Relaxed surfaces of As3Al3TeMg (P3m1)

Miller indices refer to the conventional cell with roughly a = 4.0 Å, c = 13.3 Å. A slab's termination, or an adsorbate's site, needn't be the most stable one. Unless it was free, the lattice is the bulk crystal's, which may come from another functional.

A (11-20) slab (18 Al, 18 As, 6 Mg and 6 Te atoms), relaxed in r2SCAN+rVV10 with the first 16 atoms held:
48
Lattice="6.9728 0 0 0 13.4674 0 0 0 24.3844" pbc="T T F"
As 2.324 0.003 11.186
Al 4.649 0.947 11.186
As 4.649 3.4 11.186
Al 2.324 4.214 11.186
As 2.324 6.676 11.186
Al 4.649 7.478 11.186
Te 4.649 10.066 11.186
Mg 0 11.524 11.186
As 5.811 0.003 13.199
Al 1.162 0.947 13.199
As 1.162 3.4 13.199
Al 5.811 4.214 13.199
As 5.811 6.676 13.199
Al 1.162 7.478 13.199
Te 1.162 10.066 13.199
Mg 3.486 11.524 13.199
Te 4.796 10.098 6.444
As 4.724 3.391 7.01
As 2.282 6.765 6.997
As 2.305 13.258 7.305
Mg 0.002 11.622 7.443
Al 4.398 7.799 7.536
Al 4.173 1.176 7.733
Al 2.71 4.502 7.661
Mg 3.642 11.384 8.768
Al 5.743 4.185 9.104
Al 1.21 7.394 9.103
As 5.836 0.022 9.152
Al 1.218 0.93 9.174
As 1.128 3.416 9.166
As 5.826 6.679 9.156
Te 1.259 9.985 9.155
As 2.35 0.022 15.232
Al 4.704 0.93 15.21
As 4.615 3.416 15.218
As 2.34 6.679 15.228
Te 4.745 9.985 15.229
Al 2.257 4.185 15.281
Al 4.696 7.394 15.281
Mg 0.156 11.384 15.616
Al 0.686 1.176 16.651
Al 6.197 4.502 16.723
Al 0.911 7.799 16.848
Mg 3.488 11.622 16.941
As 5.792 13.258 17.079
As 1.237 3.391 17.374
As 5.768 6.765 17.387
Te 1.31 10.098 17.94

A (11-22) slab (18 Al, 18 As, 6 Mg and 6 Te atoms), relaxed in r2SCAN+rVV10 with the first 22 atoms held:
48
Lattice="6.9728 0 0 0 14.0562 0 0 0 26.8449" pbc="T T F"
As 5.811 5.82 11
As 2.324 12.906 11.017
Al 1.162 6.588 11.229
Al 4.649 13.81 11.287
As 4.649 2.104 11.99
Te 1.162 9.068 11.971
Al 2.324 2.884 12.223
Mg 3.486 10.465 12.388
As 2.324 5.243 12.928
As 5.811 12.329 12.946
Al 4.649 6.012 13.158
Al 1.162 13.234 13.216
As 1.162 1.528 13.919
Te 4.649 8.491 13.899
Al 5.811 2.308 14.152
Mg 0 9.888 14.317
As 5.811 4.667 14.857
As 2.324 11.753 14.874
Al 1.162 5.435 15.087
Al 4.649 12.657 15.145
As 4.649 0.951 15.847
Te 1.162 7.915 15.828
As 2.382 13.842 7.207
As 4.745 3.317 8.001
Al 4.256 0.959 8.077
Mg 3.544 12.065 8.664
Al 2.684 4.108 8.935
As 2.141 6.456 8.957
As 5.866 13.465 9.145
Al 1.234 0.291 9.275
Te 4.748 9.706 9.572
Al 4.244 7.183 9.768
As 1.123 2.644 10.068
Al 5.756 3.437 10.227
Mg 6.858 11.252 10.703
Al 2.293 1.678 16.134
Mg 3.848 8.997 16.43
As 5.797 11.042 16.545
Al 0.72 12.456 16.573
As 2.319 4.065 16.8
Al 4.671 4.83 17.128
Al 6.207 1.483 17.615
As 1.287 0.296 17.912
Te 4.503 7.179 18.336
Mg 0.207 7.491 18.397
Al 0.872 4.378 18.781
As 5.659 3.396 18.875
Te 1.343 6.162 20.451

A (01-12) slab (12 Al, 12 As, 4 Mg and 4 Te atoms), relaxed in r2SCAN+rVV10 with the first 13 atoms held:
32
Lattice="4.0257 0 0 0 15.1655 0 0 0 27.801" pbc="T T F"
Al 0 1.909 11.353
Al 2.013 9.312 11.446
Al 0 5.879 11.915
As 2.013 5.691 13.321
Te 0 13.214 13.352
Mg 2.013 15.043 13.714
As 0 2.14 13.851
As 2.013 9.669 13.879
Al 2.013 3.512 14.449
Al 0 10.915 14.542
Al 2.013 7.482 15.011
As 0 7.293 16.417
Te 2.013 14.816 16.448
Te 0 9.512 6.357
As 2.013 6.329 7.392
Mg 2.013 10.56 7.723
Al 0 7.522 8.153
Al 2.013 4.802 9.122
Te 2.013 11.708 10.14
As 0 4.061 10.232
As 0 8.084 10.667
Mg 0 13.712 10.669
As 2.013 0.532 10.94
Mg 0 1.73 16.561
As 2.013 3.648 16.889
As 0 11.088 17.04
Al 2.013 12.377 17.008
Al 0 5.045 17.565
Al 0 8.852 18.336
As 2.013 8.988 19.697
Al 2.013 6.602 19.878
As 0 5.218 19.983

A (11-21) slab (18 Al, 18 As, 6 Mg and 6 Te atoms), relaxed in r2SCAN+rVV10 with the first 18 atoms held:
48
Lattice="6.9728 0 0 3.4864 13.617 0 0 0 25.9769" pbc="T T F"
Mg 3.486 11.1 10.854
As 5.811 13.025 11.142
Al 4.649 0.341 11.281
As 4.649 2.767 11.644
Al 2.324 3.573 11.764
As 2.324 6.007 12.128
Al 4.649 6.801 12.246
Te 4.649 9.36 12.629
Mg 6.973 10.802 12.845
As 9.297 12.727 13.132
Al 1.162 0.044 13.272
As 1.162 2.47 13.634
Al 5.811 3.275 13.755
As 5.811 5.71 14.119
Al 8.135 6.503 14.237
Te 8.135 9.063 14.62
Mg 3.486 10.505 14.835
As 5.811 12.43 15.123
As 5.895 13.498 7.274
As 4.788 3.37 7.553
Al 4.305 1.047 8.025
As 2.214 6.6 8.018
Te 4.42 10.017 8.185
Al 2.733 4.291 8.353
Al 4.281 7.573 8.731
Mg 6.714 11.493 8.744
Al 1.2 0.599 9.223
As 9.363 13.273 9.279
As 1.138 3.038 9.695
Al 5.784 3.861 9.71
As 5.821 6.31 10.155
Al 8.158 7.104 10.173
Te 8.062 9.713 10.486
Al 8.134 13.359 15.195
As 4.603 2.179 15.643
Al 2.25 2.97 15.801
As 2.326 5.464 16.174
Al 4.709 6.113 16.284
Te 4.724 8.736 16.709
Al 4.284 13.441 16.713
Mg 7.008 10.271 16.774
As 9.275 12.108 17.014
Al 6.179 3 17.284
As 1.264 1.895 17.796
Al 7.752 6.286 17.865
Mg 2.857 9.866 18.165
As 5.703 5.125 18.291
Te 7.795 8.516 19.207
